Relaxed structures: I41/amd Sn(110) on P63/mmc Ta3AlC2(0001)

4 cells of Sn(110) on 6 of Ta3AlC2(0001), with [001] along [11-20]; the film is strained by −3.0% and −3.3% in the plane and +2.8% along its normal. The learned potential PET-MAD placed the film on the substrate, for up to three pairs of terminations. DFT then relaxed up to 6 Å on each side of the interface, with the rest of the substrate held and the rest of the film rigid, and the same atoms of each slab alone.

The interface (Al12C24Sn24Ta36), relaxed in r2SCAN+rVV10:
96
Lattice="3.0813 0 0 0 16.0109 0 0 0 43.2" pbc="T T F"
Al 1.541 2.662 6.685
Al 0 5.331 6.685
Al 1.541 7.999 6.685
Al 0 10.668 6.685
Al 1.541 13.336 6.685
Al 0 16.005 6.685
Ta 3.078 1.78 8.88
Ta 1.537 4.449 8.88
Ta 3.078 7.117 8.88
Ta 1.537 9.786 8.88
Ta 3.078 12.454 8.88
Ta 1.537 15.122 8.88
C 1.539 0.889 10.125
C 3.08 3.558 10.125
C 1.539 6.226 10.125
C 3.08 8.895 10.125
C 1.539 11.563 10.125
C 3.08 14.232 10.125
Ta 0 0 11.436
Ta 1.541 2.668 11.436
Ta 0 5.337 11.436
Ta 1.541 8.005 11.436
Ta 0 10.674 11.436
Ta 1.541 13.342 11.436
C 0 1.779 12.743
C 1.541 4.447 12.743
C 0 7.116 12.743
C 1.541 9.784 12.743
C 0 12.453 12.743
C 1.541 15.121 12.743
Ta 1.541 0.889 14.011
Ta 0 3.558 14.011
Ta 1.541 6.226 14.011
Ta 0 8.895 14.011
Ta 1.541 11.563 14.011
Ta 0 14.232 14.011
Al 0 0 16.224
Al 1.541 2.668 16.224
Al 0 5.337 16.224
Al 1.541 8.005 16.224
Al 0 10.674 16.224
Al 1.541 13.342 16.224
Ta 1.541 0.889 18.438
Ta 0 3.558 18.438
Ta 1.541 6.226 18.438
Ta 0 8.895 18.438
Ta 1.541 11.563 18.438
Ta 0 14.232 18.438
C 0.004 1.784 19.704
C 1.542 4.449 19.701
C 3.079 7.118 19.704
C 1.537 9.789 19.705
C 3.079 12.453 19.702
C 1.543 15.122 19.702
Ta 0.002 0.003 21.021
Ta 1.547 2.676 21.022
Ta 0.003 5.333 21.021
Ta 1.539 8.011 21.024
Ta 3.074 10.68 21.026
Ta 1.536 13.339 21.018
C 1.553 0.891 22.323
C 0.009 3.566 22.343
C 1.544 6.228 22.309
C 3.071 8.897 22.331
C 1.533 11.569 22.345
C 3.08 14.233 22.309
Ta 0.021 1.792 23.559
Ta 1.552 4.475 23.575
Ta 0.004 7.104 23.561
Ta 1.523 9.798 23.572
Ta 3.074 12.481 23.572
Ta 1.54 15.115 23.562
Sn 1.609 2.465 25.907
Sn 1.541 6.55 25.934
Sn 3.011 10.478 25.924
Sn 3.076 14.486 25.924
Sn 1.459 4.498 28.054
Sn 0.115 12.471 28.081
Sn 2.259 0.497 28.202
Sn 2.114 8.526 28.175
Sn 1.23 10.455 30.316
Sn 1.431 2.435 30.356
Sn 2.494 6.535 30.358
Sn 2.701 14.489 30.354
Sn 0.58 0.437 32.424
Sn 2.121 4.439 32.424
Sn 0.58 8.442 32.424
Sn 2.121 12.445 32.424
Sn 2.888 2.438 34.601
Sn 1.347 6.441 34.601
Sn 2.888 10.444 34.601
Sn 1.347 14.446 34.601
Sn 2.126 0.434 36.664
Sn 0.586 4.437 36.664
Sn 2.126 8.439 36.664
Sn 0.586 12.442 36.664

The strained slab of I41/amd Sn(110) alone (Sn24), relaxed in r2SCAN+rVV10:
24
Lattice="3.0813 0 0 0 16.0109 0 0 0 24" pbc="T T F"
Sn 2.334 2.806 6.713
Sn 0.791 6.809 6.718
Sn 2.332 10.814 6.721
Sn 0.79 14.82 6.717
Sn 2.316 0.658 8.766
Sn 0.774 4.655 8.765
Sn 2.315 8.66 8.768
Sn 0.773 12.668 8.767
Sn 0.927 2.585 10.925
Sn 2.469 6.585 10.924
Sn 0.925 10.592 10.923
Sn 2.467 14.596 10.924
Sn 0.624 0.473 13.036
Sn 2.165 4.476 13.036
Sn 0.624 8.479 13.036
Sn 2.165 12.481 13.036
Sn 2.932 2.474 15.213
Sn 1.391 6.477 15.213
Sn 2.932 10.48 15.213
Sn 1.391 14.483 15.213
Sn 2.171 0.47 17.276
Sn 0.63 4.473 17.276
Sn 2.171 8.476 17.276
Sn 0.63 12.478 17.276

The interface (Al12C24Sn24Ta36), relaxed in r2SCAN+rVV10:
96
Lattice="3.0813 0 0 0 16.0109 0 0 0 43.2" pbc="T T F"
Ta 1.544 0.895 6.726
Ta 0.004 3.563 6.726
Ta 1.544 6.232 6.726
Ta 0.004 8.9 6.726
Ta 1.544 11.569 6.726
Ta 0.004 14.237 6.726
C 0.005 1.783 7.966
C 1.545 4.451 7.966
C 0.005 7.12 7.966
C 1.545 9.788 7.966
C 0.005 12.456 7.966
C 1.545 15.125 7.966
Ta 0.006 0.003 9.271
Ta 1.546 2.672 9.271
Ta 0.006 5.34 9.271
Ta 1.546 8.009 9.271
Ta 0.006 10.677 9.271
Ta 1.546 13.346 9.271
C 1.544 0.889 10.594
C 0.003 3.558 10.594
C 1.544 6.226 10.594
C 0.003 8.895 10.594
C 1.544 11.563 10.594
C 0.003 14.232 10.594
Ta 0 1.779 11.854
Ta 1.541 4.447 11.854
Ta 0 7.116 11.854
Ta 1.541 9.784 11.854
Ta 0 12.453 11.854
Ta 1.541 15.121 11.854
Al 0 0 14.067
Al 1.541 2.668 14.067
Al 0 5.337 14.067
Al 1.541 8.005 14.067
Al 0 10.674 14.067
Al 1.541 13.342 14.067
Ta 0 1.779 16.28
Ta 1.541 4.447 16.28
Ta 0 7.116 16.28
Ta 1.541 9.784 16.28
Ta 0 12.453 16.28
Ta 1.541 15.121 16.28
C 1.541 0.889 17.548
C 0 3.558 17.548
C 1.541 6.226 17.548
C 0 8.895 17.548
C 1.541 11.563 17.548
C 0 14.232 17.548
Ta 0.002 5.337 18.849
Ta 1.54 2.666 18.855
Ta 1.544 8.005 18.86
Ta 0.005 10.672 18.86
Ta 1.542 13.337 18.852
Ta 3.08 16.009 18.86
C 3.079 1.775 20.163
C 1.541 4.447 20.154
C 0.003 7.117 20.159
C 1.548 9.776 20.167
C 0.006 12.445 20.164
C 1.538 15.116 20.169
Ta 1.538 0.884 21.438
Ta 3.08 3.553 21.416
Ta 1.541 6.227 21.411
Ta 0.01 8.886 21.443
Ta 1.552 11.547 21.427
Ta 3.078 14.22 21.422
Al 3.071 0.042 23.612
Al 1.558 2.727 23.572
Al 0.015 5.358 23.55
Al 0.042 10.623 23.611
Al 1.515 13.257 23.609
Al 1.582 7.985 23.671
Sn 0.009 14.417 25.835
Sn 2.896 6.447 26.028
Sn 1.58 10.128 26.012
Sn 1.362 2.388 26.227
Sn 2.337 12.302 27.959
Sn 0.853 0.271 28.164
Sn 2.316 4.377 28.163
Sn 0.586 8.347 28.186
Sn 0.022 2.312 30.201
Sn 2.969 10.395 30.218
Sn 1.661 14.26 30.236
Sn 1.492 6.35 30.262
Sn 2.3 0.326 32.324
Sn 0.759 4.329 32.324
Sn 2.3 8.331 32.324
Sn 0.759 12.334 32.324
Sn 1.527 2.327 34.501
Sn 3.068 6.33 34.501
Sn 1.527 10.333 34.501
Sn 3.068 14.335 34.501
Sn 0.765 0.323 36.565
Sn 2.306 4.326 36.565
Sn 0.765 8.329 36.565
Sn 2.306 12.331 36.565
